Relaxed structures: C2/m CuAl(001) on Fm-3m Au(111)

5 cells of CuAl(001) on 16 of Au(111), with [150] along [10-1]; the film is strained by −0.8% and −2.5% in the plane and +1.6% along its normal. The learned potential PET-MAD placed the film on the substrate, for up to three pairs of terminations. DFT then relaxed up to 6 Å on each side of the interface, with the rest of the substrate held and the rest of the film rigid, and the same atoms of each slab alone.

The interface (75 Al, 80 Au and 75 Cu atoms), relaxed in r2SCAN+rVV10:
230
Lattice="11.6294 0 0 -5.8147 10.0714 0 0 0 40.32" pbc="T T F"
Au 0.001 1.676 6.626
Au 2.909 1.676 6.626
Au 5.816 1.676 6.626
Au 8.724 1.676 6.626
Au -1.452 4.194 6.626
Au 1.455 4.194 6.626
Au 4.362 4.194 6.626
Au 7.27 4.194 6.626
Au -2.906 6.712 6.626
Au 0.001 6.712 6.626
Au 2.909 6.712 6.626
Au 5.816 6.712 6.626
Au -4.359 9.229 6.626
Au -1.452 9.229 6.626
Au 1.455 9.229 6.626
Au 4.362 9.229 6.626
Au 1.454 2.514 9.054
Au 4.361 2.514 9.054
Au 7.269 2.514 9.054
Au 10.176 2.514 9.054
Au 0 5.032 9.054
Au 2.907 5.032 9.054
Au 5.815 5.032 9.054
Au 8.722 5.032 9.054
Au -1.454 7.55 9.054
Au 1.454 7.55 9.054
Au 4.361 7.55 9.054
Au 7.269 7.55 9.054
Au -2.907 10.067 9.054
Au 0 10.067 9.054
Au 2.908 10.067 9.054
Au 5.815 10.067 9.054
Au 1.454 0.839 11.425
Au 4.361 0.839 11.425
Au 7.268 0.839 11.425
Au 10.176 0.839 11.425
Au 0 3.357 11.425
Au 2.907 3.357 11.425
Au 5.815 3.357 11.425
Au 8.722 3.357 11.425
Au -1.454 5.875 11.425
Au 1.454 5.875 11.425
Au 4.361 5.875 11.425
Au 7.268 5.875 11.425
Au -2.907 8.393 11.425
Au 0 8.393 11.425
Au 2.907 8.393 11.425
Au 5.815 8.393 11.425
Au 2.87 1.707 13.746
Au -2.812 6.654 13.687
Au 0.175 6.76 13.746
Au -4.488 9.178 13.746
Au -1.534 9.225 13.7
Au -0.003 1.725 13.805
Au 5.803 1.669 13.764
Au -1.351 4.213 13.803
Au 1.539 4.219 13.842
Au 7.333 4.158 13.773
Au 5.851 6.623 13.816
Au 1.452 9.307 13.778
Au 8.738 1.739 13.888
Au 4.426 4.149 13.902
Au 3.021 6.711 13.925
Au 4.307 9.294 13.874
Au -3.138 10.014 15.947
Au -1.264 6.278 15.993
Au -4.057 7.193 16.028
Au -0.312 9.153 16.103
Au -0.12 0.434 16.273
Au 3.418 2.597 16.331
Au 1.495 5.721 16.274
Au 4.958 7.765 16.253
Au 2.289 8.464 16.256
Au 6.184 1.706 16.438
Au 0.665 3.081 16.356
Au -2.059 3.61 16.388
Au 6.827 4.571 16.412
Au 4.17 5.185 16.507
Au 8.82 1.015 16.567
Au -2.23 8.169 17.748
Cu 4.262 0.802 18.049
Cu 1.745 1.277 17.997
Cu -0.359 4.926 18.027
Cu -2.905 5.452 18.018
Cu 0.496 7.37 18.001
Cu -4.919 8.907 18.043
Cu 5.212 3.319 18.118
Cu 3.101 6.963 18.137
Cu 4.118 9.295 18.111
Cu 7.767 2.949 18.158
Al -0.32 0.863 19.279
Al 6.366 1.302 19.31
Al 3.133 2.868 19.296
Al -1.763 3.354 19.318
Al 6.638 4.935 19.308
Al 1.697 5.357 19.313
Al 5.235 7.349 19.333
Al 1.964 8.938 19.284
Cu 8.844 1.092 19.388
Cu 0.687 3.105 19.36
Cu 4.162 5.123 19.404
Cu -3.95 7.142 19.524
Cu -0.467 9.142 19.5
Al -1.408 6.756 19.558
Al -3.004 9.515 19.631
Cu 4.326 0.942 20.749
Cu 1.718 1.326 20.711
Cu 7.777 2.904 20.713
Cu 5.243 3.296 20.668
Cu -0.336 4.889 20.743
Cu -2.917 5.259 20.717
Cu 3.136 6.944 20.71
Cu 0.637 7.311 20.712
Cu 4.068 9.329 20.664
Cu -5.062 8.955 20.75
Al 8.786 1.136 22.006
Al 0.661 3.164 22.039
Al 4.165 5.19 22.014
Al -3.977 7.211 22.045
Al -0.521 9.2 22.033
Al -0.138 0.483 22.214
Al 3.376 2.509 22.215
Al 6.855 4.49 22.219
Al 2.222 8.533 22.217
Al -1.254 6.471 22.269
Al 6.112 1.784 22.429
Al -2.042 3.766 22.436
Al 1.482 5.803 22.436
Al 4.941 7.825 22.433
Al -3.209 9.861 22.471
Cu 7.127 0.025 23.73
Cu -1.014 2.039 23.73
Cu 2.475 4.054 23.73
Cu 5.964 6.068 23.73
Cu -2.177 8.082 23.73
Cu 1.523 1.661 23.791
Cu 5.012 3.675 23.791
Cu -3.129 5.689 23.791
Cu 0.36 7.704 23.791
Cu 3.849 9.718 23.791
Al 0.136 0.04 25.108
Al 8.532 1.612 25.071
Cu 6.08 1.832 25.089
Al 3.625 2.054 25.108
Al 0.391 3.626 25.071
Cu -2.061 3.846 25.089
Al 7.114 4.068 25.108
Al 3.88 5.64 25.071
Cu 1.428 5.86 25.089
Al -1.027 6.082 25.108
Al -4.26 7.654 25.071
Cu 4.917 7.875 25.089
Al 2.462 8.097 25.108
Al -0.771 9.669 25.071
Cu -3.224 9.889 25.089
Cu 1.542 1.625 26.448
Cu -0.994 2.003 26.388
Cu 5.031 3.639 26.448
Cu 2.495 4.018 26.388
Cu -3.11 5.654 26.448
Cu 5.984 6.032 26.388
Cu 0.379 7.668 26.448
Cu -2.157 8.046 26.388
Cu 3.868 9.682 26.448
Cu 1.332 10.06 26.388
Al 6.055 1.885 27.728
Al -2.085 3.9 27.728
Al 1.403 5.914 27.728
Al 4.892 7.928 27.728
Al -3.248 9.943 27.728
Al 8.774 1.192 27.94
Al 0.633 3.207 27.94
Al 4.122 5.221 27.94
Al -4.019 7.235 27.94
Al -0.53 9.25 27.94
Al -0.139 0.5 28.153
Al 3.35 2.514 28.153
Al 6.839 4.528 28.153
Al -1.302 6.543 28.153
Al 2.187 8.557 28.153
Cu 6.908 0.394 29.449
Cu 4.378 0.752 29.43
Cu -1.232 2.408 29.449
Cu 7.866 2.767 29.43
Cu 2.256 4.423 29.449
Cu -0.274 4.781 29.43
Cu 5.745 6.437 29.449
Cu 3.215 6.795 29.43
Cu -2.395 8.451 29.449
Cu -4.926 8.809 29.43
Cu -0.17 0.567 30.724
Cu 3.318 2.582 30.724
Cu 6.807 4.596 30.724
Cu -1.333 6.61 30.724
Cu 2.156 8.624 30.724
Al 2.283 0.35 30.771
Al 9.011 0.78 30.794
Al 5.772 2.365 30.771
Al 0.871 2.795 30.794
Al -2.369 4.379 30.771
Al 4.36 4.809 30.794
Al 1.12 6.393 30.771
Al -3.781 6.823 30.794
Al 4.609 8.407 30.771
Al -0.292 8.838 30.794
Cu 6.911 0.39 32.109
Cu 4.386 0.735 32.081
Cu -1.23 2.405 32.109
Cu 7.875 2.749 32.081
Cu 2.259 4.419 32.109
Cu -0.266 4.763 32.081
Cu 5.748 6.433 32.109
Cu 3.223 6.777 32.081
Cu -2.393 8.447 32.109
Cu -4.918 8.792 32.081
Al -0.169 0.556 33.326
Al 3.32 2.57 33.326
Al 6.808 4.584 33.326
Al -1.332 6.598 33.326
Al 2.157 8.613 33.326
Al 8.798 1.144 33.731
Al 5.976 2.003 33.731
Al 0.658 3.159 33.731
Al -2.164 4.017 33.731
Al 4.147 5.173 33.731
Al 1.325 6.032 33.731
Al -3.994 7.187 33.731
Al 4.813 8.046 33.731
Al -0.505 9.201 33.731
Al -3.327 10.06 33.731

The strained slab of C2/m CuAl(001) alone (75 Al and 75 Cu atoms), relaxed in r2SCAN+rVV10:
150
Lattice="11.6294 0 0 -5.8147 10.0714 0 0 0 28.8" pbc="T T F"
Cu 4.231 1.012 6.606
Cu 1.803 1.193 6.583
Cu 7.72 3.026 6.606
Cu 5.292 3.208 6.583
Cu -0.421 5.04 6.606
Cu -2.849 5.222 6.583
Cu 3.068 7.054 6.606
Cu 0.64 7.236 6.583
Cu -5.072 9.069 6.606
Cu 4.129 9.25 6.583
Al -0.358 0.909 7.7
Al 6.382 1.318 7.73
Al 3.131 2.924 7.7
Al -1.759 3.332 7.731
Al 6.62 4.938 7.7
Al 1.73 5.347 7.731
Al -1.521 6.952 7.7
Al 5.219 7.361 7.73
Al 1.968 8.966 7.7
Al -2.922 9.375 7.73
Cu 8.829 1.106 7.887
Cu 0.689 3.12 7.886
Cu 4.178 5.135 7.887
Cu -3.963 7.149 7.887
Cu -0.474 9.163 7.887
Cu 4.289 0.912 9.194
Cu 1.745 1.297 9.164
Cu 7.778 2.926 9.194
Cu 5.234 3.311 9.164
Cu -0.363 4.94 9.194
Cu -2.907 5.325 9.164
Cu 3.126 6.955 9.194
Cu 0.582 7.339 9.164
Cu -5.014 8.969 9.194
Cu 4.071 9.354 9.164
Al 8.787 1.175 10.469
Al 0.647 3.189 10.469
Al 4.136 5.204 10.469
Al -4.005 7.218 10.469
Al -0.516 9.232 10.469
Al -0.13 0.508 10.629
Al 3.359 2.523 10.629
Al 6.848 4.537 10.629
Al -1.293 6.551 10.629
Al 2.196 8.566 10.629
Al 6.102 1.788 10.855
Al -2.038 3.803 10.855
Al 1.45 5.817 10.855
Al 4.939 7.831 10.855
Al -3.201 9.846 10.855
Cu 7.115 0.046 12.157
Cu 1.512 1.681 12.218
Cu -1.025 2.06 12.157
Cu 5 3.696 12.218
Cu 2.464 4.074 12.157
Cu -3.14 5.71 12.218
Cu 5.952 6.089 12.157
Cu 0.349 7.724 12.218
Cu -2.188 8.103 12.157
Cu 3.837 9.739 12.218
Al 0.125 0.06 13.535
Al 8.521 1.632 13.498
Cu 6.068 1.853 13.517
Al 3.614 2.075 13.535
Al 0.38 3.647 13.498
Cu -2.072 3.867 13.517
Al 7.103 4.089 13.535
Al 3.869 5.661 13.498
Cu 1.417 5.881 13.517
Al -1.038 6.103 13.535
Al -4.271 7.675 13.498
Cu 4.906 7.895 13.517
Al 2.451 8.117 13.535
Al -0.783 9.69 13.498
Cu -3.235 9.91 13.517
Cu 7.136 0.01 14.816
Cu -1.005 2.024 14.816
Cu 2.484 4.038 14.816
Cu 5.973 6.053 14.816
Cu -2.168 8.067 14.816
Cu 1.531 1.646 14.875
Cu 5.02 3.66 14.875
Cu -3.121 5.675 14.875
Cu 0.368 7.689 14.875
Cu 3.857 9.703 14.875
Al 6.044 1.906 16.156
Al -2.097 3.921 16.156
Al 1.392 5.935 16.156
Al 4.881 7.949 16.156
Al -3.26 9.963 16.156
Al 8.762 1.213 16.367
Al 0.622 3.228 16.367
Al 4.111 5.242 16.367
Al -4.03 7.256 16.367
Al -0.541 9.27 16.367
Al -0.15 0.52 16.581
Al 3.339 2.535 16.581
Al 6.828 4.549 16.581
Al -1.313 6.563 16.581
Al 2.176 8.578 16.581
Cu 6.897 0.415 17.877
Cu 4.366 0.773 17.857
Cu -1.244 2.429 17.877
Cu 7.855 2.787 17.857
Cu 2.245 4.443 17.877
Cu -0.285 4.802 17.857
Cu 5.734 6.458 17.877
Cu 3.203 6.816 17.857
Cu -2.406 8.472 17.877
Cu -4.937 8.83 17.857
Al 2.272 0.371 19.198
Cu -0.181 0.588 19.151
Al 9 0.801 19.222
Al 5.76 2.385 19.198
Cu 3.307 2.602 19.151
Al 0.86 2.816 19.222
Al -2.38 4.4 19.198
Cu 6.796 4.617 19.151
Al 4.349 4.83 19.222
Al 1.109 6.414 19.198
Cu -1.344 6.631 19.151
Al -3.792 6.844 19.222
Al 4.597 8.428 19.198
Cu 2.144 8.645 19.151
Al -0.303 8.858 19.222
Cu 6.9 0.411 20.537
Cu 4.375 0.755 20.508
Cu -1.241 2.425 20.537
Cu 7.864 2.77 20.508
Cu 2.248 4.44 20.537
Cu -0.277 4.784 20.508
Cu 5.737 6.454 20.537
Cu 3.212 6.798 20.508
Cu -2.404 8.468 20.537
Cu -4.929 8.812 20.508
Al -0.18 0.577 21.753
Al 3.308 2.591 21.753
Al 6.797 4.605 21.753
Al -1.343 6.619 21.753
Al 2.145 8.634 21.753
Al 2.476 0.01 22.159
Al 8.787 1.165 22.159
Al 5.965 2.024 22.159
Al 0.647 3.179 22.159
Al -2.175 4.038 22.159
Al 4.135 5.194 22.159
Al 1.313 6.052 22.159
Al -4.005 7.208 22.159
Al 4.802 8.067 22.159
Al -0.516 9.222 22.159
